Relaxed structures from a DFT study of these cases:
- bulk polar (Pca21) ZrO2; stress-free
- bulk cubic perovskite SrVO3; stress-free
- a shorted capacitor of polar (Pca21) ZrO2 (001) between SrO-ended SrVO3(001) electrodes; 8 cation planes thick, cubic perovskite SrVO3 strained to fit the film, abrupt single-domain model

They can include metastable forms, forms that only their symmetry keeps from distorting, and reference structures, such as a clean host or a free molecule. Many lattices were held, and may come from another functional. Learned potentials proposed many of the starting structures, and made any amorphous part.

A periodic stack of film and electrode (52 O, 8 Sr, 6 V and 16 Zr atoms), relaxed in r2SCAN+rVV10 with its third lattice vector free:
82
Lattice="0 5.0591 0 -5.2694 0 0 -2.4541 -0.0025 35.1547" pbc="T T T"
O -1.958 0.921 0.491
O -4.592 1.608 0.494
O -1.256 3.594 1.296
O -3.891 3.994 1.296
Zr -5.095 2.587 2.509
Zr -2.461 4.999 2.509
O -0.671 0.873 3.142
O -3.306 1.654 3.142
O -1.386 3.588 3.778
O -4.02 3.998 3.778
Zr -2.791 2.63 5.059
Zr -5.426 4.955 5.059
O -1.95 0.881 5.681
O -4.585 1.645 5.682
O -1.232 3.585 6.314
O -3.867 4 6.314
Zr -5.089 2.615 7.592
Zr -2.454 4.97 7.592
O -0.658 0.873 8.215
O -3.293 1.653 8.215
O -1.376 3.583 8.848
O -4.011 4.003 8.848
Zr -2.79 2.621 10.126
Zr -5.425 4.965 10.126
O -1.965 0.857 10.72
O -4.6 1.669 10.72
O -1.238 3.575 11.388
O -3.873 4.012 11.388
Zr -5.077 2.605 12.643
Zr -2.443 4.982 12.642
O -5.87 0.807 13.167
O -3.236 1.721 13.167
O -1.349 3.556 13.937
O -3.983 4.032 13.937
Zr -2.822 2.637 15.148
Zr -5.457 4.952 15.148
O -2.054 0.787 15.497
O -4.689 1.744 15.496
O -1.341 3.53 16.513
O -3.976 4.06 16.513
Zr -2.487 0.067 17.5
Zr -5.121 2.464 17.5
O -5.766 0.572 17.74
O -3.132 1.959 17.74
O -5.309 2.677 19.537
O -2.673 4.916 19.537
Sr -5.297 0.035 20.094
Sr -2.663 2.5 20.094
O -6.616 1.271 21.866
O -3.982 1.266 21.887
O -6.609 3.803 21.943
O -3.974 3.792 21.924
V -5.297 2.542 22.057
V -2.662 5.054 22.058
O -2.663 0.027 23.927
O -5.298 2.513 23.926
Sr -5.303 0.002 23.995
Sr -2.669 2.539 23.994
O -6.48 1.132 25.944
O -3.846 1.409 25.941
O -6.752 3.66 25.903
O -4.118 3.94 25.904
V -2.665 0.004 25.975
V -5.3 2.538 25.975
O -5.286 2.578 27.902
O -2.654 5.019 27.903
Sr -5.311 0.005 27.965
Sr -2.677 2.532 27.959
O -4.128 1.084 29.837
O -6.762 1.449 29.816
V -2.636 0.04 30.033
V -5.272 2.493 30.034
O -3.772 3.616 30.025
O -6.409 3.973 30.04
O -2.639 0.208 31.827
O -5.28 2.326 31.827
Sr -2.576 2.675 32.111
Sr -5.21 4.917 32.116
O -3.913 3.69 33.914
O -6.548 3.895 33.916
Zr -5.233 2.774 35.145
Zr -2.598 4.811 35.146
